Relaxed structures: F-43m GaP(110) on P21/c TaON(100)

4 cells of GaP(110) on 3 of TaON(100), with [001] along [001]; the film is strained by −1.8% and −4.8% in the plane and +2.4% along its normal. The learned potential PET-MAD placed the film on the substrate, for up to three pairs of terminations. DFT then relaxed up to 6 Å on each side of the interface, with the rest of the substrate held and the rest of the film rigid, and the same atoms of each slab alone.

The interface (40 Ga, 48 N, 48 O, 40 P and 48 Ta atoms), relaxed in r2SCAN+rVV10:
224
Lattice="0 5.1739 0 -15.094 0 0 0 0 51.84" pbc="T T F"
O -13.925 0.209 6.718
O -8.894 0.209 6.718
O -3.862 0.209 6.718
O -13.745 2.797 6.717
O -8.714 2.797 6.717
O -3.683 2.797 6.717
Ta -12.937 1.401 7.86
Ta -7.905 1.401 7.86
Ta -2.874 1.401 7.86
Ta -14.736 3.987 7.863
Ta -9.705 3.987 7.863
Ta -4.674 3.987 7.863
N -11.327 0.172 8.45
N -6.296 0.172 8.45
N -1.264 0.172 8.45
N -11.315 2.757 8.453
N -6.283 2.757 8.453
N -1.252 2.757 8.453
N -13.799 0.059 9.204
N -8.768 0.059 9.204
N -3.737 0.059 9.204
N -13.874 2.645 9.205
N -8.843 2.645 9.205
N -3.812 2.645 9.205
Ta -10.34 1.399 9.819
Ta -5.309 1.399 9.819
Ta -0.277 1.399 9.819
Ta -12.301 3.986 9.817
Ta -7.27 3.986 9.817
Ta -2.238 3.986 9.817
O -11.699 2.288 10.945
O -6.667 2.288 10.945
O -1.636 2.288 10.945
O -10.943 4.875 10.944
O -5.911 4.875 10.944
O -0.88 4.875 10.944
O -14.236 1.373 11.598
O -9.205 1.373 11.598
O -4.174 1.373 11.598
O -13.435 3.96 11.597
O -8.403 3.96 11.597
O -3.372 3.96 11.597
Ta -12.803 2.242 12.702
Ta -7.772 2.242 12.702
Ta -2.74 2.242 12.702
Ta -14.869 4.829 12.702
Ta -9.838 4.829 12.702
Ta -4.807 4.829 12.702
N -11.352 0.995 13.433
N -6.321 0.995 13.433
N -1.29 0.995 13.433
N -11.289 3.582 13.433
N -6.257 3.582 13.433
N -1.226 3.582 13.433
N -13.804 0.886 13.992
N -8.773 0.886 13.992
N -3.742 0.886 13.992
N -13.868 3.473 13.992
N -8.837 3.473 13.992
N -3.805 3.473 13.992
Ta -10.287 2.226 14.723
Ta -5.256 2.226 14.723
Ta -0.225 2.226 14.723
Ta -12.354 4.813 14.723
Ta -7.322 4.813 14.723
Ta -2.291 4.813 14.723
O -10.926 0.496 15.848
O -5.895 0.496 15.848
O -0.864 0.496 15.848
O -11.715 3.083 15.848
O -6.683 3.083 15.848
O -1.652 3.083 15.848
O -14.23 2.208 16.465
O -9.199 2.208 16.465
O -4.168 2.208 16.465
O -13.442 4.795 16.465
O -8.411 4.795 16.465
O -3.379 4.795 16.465
Ta -14.869 0.478 17.59
Ta -9.838 0.478 17.59
Ta -4.807 0.478 17.59
Ta -12.803 3.065 17.59
Ta -7.772 3.065 17.59
Ta -2.74 3.065 17.59
N -11.352 1.818 18.321
N -6.321 1.818 18.321
N -1.29 1.818 18.321
N -11.289 4.405 18.321
N -6.257 4.405 18.321
N -1.226 4.405 18.321
N -13.804 1.709 18.88
N -8.773 1.709 18.88
N -3.742 1.709 18.88
N -13.868 4.296 18.88
N -8.837 4.296 18.88
N -3.805 4.296 18.88
Ta -12.354 0.463 19.611
Ta -7.322 0.463 19.611
Ta -2.291 0.463 19.611
Ta -10.287 3.049 19.611
Ta -5.256 3.049 19.611
Ta -0.225 3.049 19.611
O -10.911 1.326 20.714
O -5.875 1.295 20.729
O -11.742 3.899 20.708
O -6.677 3.897 20.746
O -0.883 1.336 20.755
O -1.639 3.933 20.762
O -13.474 0.453 21.35
O -8.404 0.432 21.366
O -3.383 0.414 21.375
O -14.246 3.031 21.366
O -9.183 3.032 21.352
O -4.146 3.009 21.38
Ta -9.81 1.335 22.445
Ta -12.834 3.924 22.446
Ta -14.884 1.349 22.501
Ta -4.777 1.286 22.501
Ta -7.779 3.895 22.495
Ta -2.756 3.936 22.503
N -11.274 0.06 23.031
N -6.328 2.57 23.138
N -11.339 2.666 23.096
N -6.258 0.011 23.2
N -1.29 2.696 23.214
N -1.243 0.117 23.284
N -13.846 0.033 23.8
N -13.825 2.632 23.84
N -8.812 2.562 23.829
N -3.78 2.582 23.826
N -8.817 5.154 23.84
N -3.785 5.155 23.911
Ta -12.283 1.323 24.334
Ta -7.342 1.305 24.419
Ta -5.292 3.806 24.445
Ta -10.381 3.982 24.439
Ta -2.303 1.403 24.542
Ta -0.208 3.928 24.479
O -11.52 5.148 25.488
O -11.33 2.512 25.599
O -0.859 2.38 25.688
O -6.714 2.57 25.722
O -1.57 5.002 25.831
O -6.08 5.17 25.821
Ga -3.859 2.891 26.888
P -13.585 4.335 27.035
P -9.422 4.354 27.045
Ga -11.519 3.226 27.345
P -2.082 4.375 27.299
P -5.66 4.515 27.321
Ga -7.51 3.172 27.43
Ga -0.273 2.977 27.505
Ga -9.579 0.427 29.034
Ga -13.419 0.324 29.068
P -11.523 1.701 29.109
P -3.911 2.022 29.128
Ga -2.151 0.542 29.204
Ga -5.723 0.629 29.247
P -7.7 1.768 29.225
P -0.173 1.667 29.326
Ga -11.474 2.984 31.093
Ga -7.724 3.089 31.147
P -13.337 4.356 31.122
P -9.622 4.391 31.082
P -5.815 4.415 31.128
P -2.054 4.404 31.138
Ga -3.931 3.103 31.178
Ga -0.152 3.079 31.168
Ga -13.368 0.469 33.101
Ga -9.595 0.469 33.101
Ga -5.821 0.469 33.101
Ga -2.048 0.469 33.101
P -11.481 1.796 33.101
P -7.708 1.796 33.101
P -3.934 1.796 33.101
P -0.161 1.796 33.101
Ga -11.481 3.056 35.069
Ga -7.708 3.056 35.069
Ga -3.934 3.056 35.069
Ga -0.161 3.056 35.069
P -13.368 4.383 35.069
P -9.595 4.383 35.069
P -5.821 4.383 35.069
P -2.047 4.383 35.069
Ga -13.368 0.469 37.037
Ga -9.595 0.469 37.037
Ga -5.821 0.469 37.037
Ga -2.048 0.469 37.037
P -11.481 1.796 37.037
P -7.708 1.796 37.037
P -3.934 1.796 37.037
P -0.161 1.796 37.037
Ga -11.481 3.056 39.005
Ga -7.708 3.056 39.005
Ga -3.934 3.056 39.005
Ga -0.161 3.056 39.005
P -13.368 4.383 39.005
P -9.595 4.383 39.005
P -5.821 4.383 39.005
P -2.047 4.383 39.005
Ga -13.368 0.489 40.941
Ga -9.595 0.489 40.941
Ga -5.821 0.489 40.941
Ga -2.048 0.489 40.941
P -11.483 1.822 40.99
P -7.709 1.822 40.99
P -3.936 1.822 40.99
P -0.162 1.822 40.99
P -13.37 4.388 42.9
P -9.597 4.388 42.9
P -5.823 4.388 42.9
P -2.05 4.388 42.9
Ga -11.482 3.052 43.021
Ga -7.708 3.052 43.021
Ga -3.935 3.052 43.021
Ga -0.162 3.052 43.021
Ga -13.373 0.851 44.524
Ga -9.599 0.851 44.524
Ga -5.825 0.851 44.524
Ga -2.052 0.851 44.524
P -11.486 1.986 45.145
P -7.713 1.986 45.145
P -3.939 1.986 45.145
P -0.166 1.986 45.145

The strained slab of F-43m GaP(110) alone (40 Ga and 40 P atoms), relaxed in r2SCAN+rVV10:
80
Lattice="0 5.1739 0 -15.094 0 0 0 0 32" pbc="T T F"
P -13.366 4.523 6.891
P -9.592 4.523 6.891
P -5.819 4.523 6.891
P -2.045 4.523 6.891
Ga -11.479 3.386 7.519
Ga -7.706 3.386 7.519
Ga -3.932 3.386 7.519
Ga -0.159 3.386 7.519
Ga -13.364 0.4 9.019
Ga -9.591 0.4 9.02
Ga -5.817 0.4 9.02
Ga -2.044 0.4 9.019
P -11.478 1.745 9.137
P -7.704 1.745 9.137
P -3.931 1.745 9.137
P -0.157 1.745 9.137
Ga -11.478 3.016 11.105
Ga -7.704 3.016 11.105
Ga -3.931 3.016 11.105
Ga -0.157 3.016 11.105
P -13.364 4.354 11.052
P -9.591 4.354 11.052
P -5.817 4.354 11.052
P -2.044 4.354 11.052
Ga -13.365 0.412 13.048
Ga -9.591 0.412 13.048
Ga -5.818 0.412 13.048
Ga -2.044 0.412 13.048
P -11.478 1.74 13.048
P -7.704 1.74 13.048
P -3.931 1.74 13.048
P -0.157 1.74 13.048
Ga -11.478 2.999 15.016
Ga -7.705 2.999 15.016
Ga -3.931 2.999 15.016
Ga -0.158 2.999 15.016
P -13.365 4.327 15.016
P -9.591 4.327 15.016
P -5.818 4.327 15.016
P -2.044 4.327 15.016
Ga -13.365 0.412 16.984
Ga -9.591 0.412 16.984
Ga -5.818 0.412 16.984
Ga -2.044 0.412 16.984
P -11.478 1.74 16.984
P -7.704 1.74 16.984
P -3.931 1.74 16.984
P -0.157 1.74 16.984
Ga -11.478 2.999 18.952
Ga -7.705 2.999 18.952
Ga -3.931 2.999 18.952
Ga -0.158 2.999 18.952
P -13.365 4.327 18.952
P -9.591 4.327 18.952
P -5.818 4.327 18.952
P -2.044 4.327 18.952
Ga -13.365 0.432 20.888
Ga -9.591 0.432 20.888
Ga -5.818 0.432 20.888
Ga -2.044 0.432 20.888
P -11.479 1.766 20.938
P -7.706 1.766 20.938
P -3.932 1.766 20.938
P -0.159 1.766 20.938
P -13.367 4.332 22.847
P -9.593 4.332 22.847
P -5.82 4.332 22.847
P -2.046 4.332 22.847
Ga -11.479 2.996 22.968
Ga -7.705 2.996 22.968
Ga -3.932 2.996 22.968
Ga -0.158 2.996 22.968
Ga -13.369 0.794 24.471
Ga -9.596 0.794 24.471
Ga -5.822 0.794 24.471
Ga -2.049 0.794 24.471
P -11.483 1.93 25.092
P -7.709 1.93 25.092
P -3.936 1.93 25.092
P -0.162 1.93 25.092
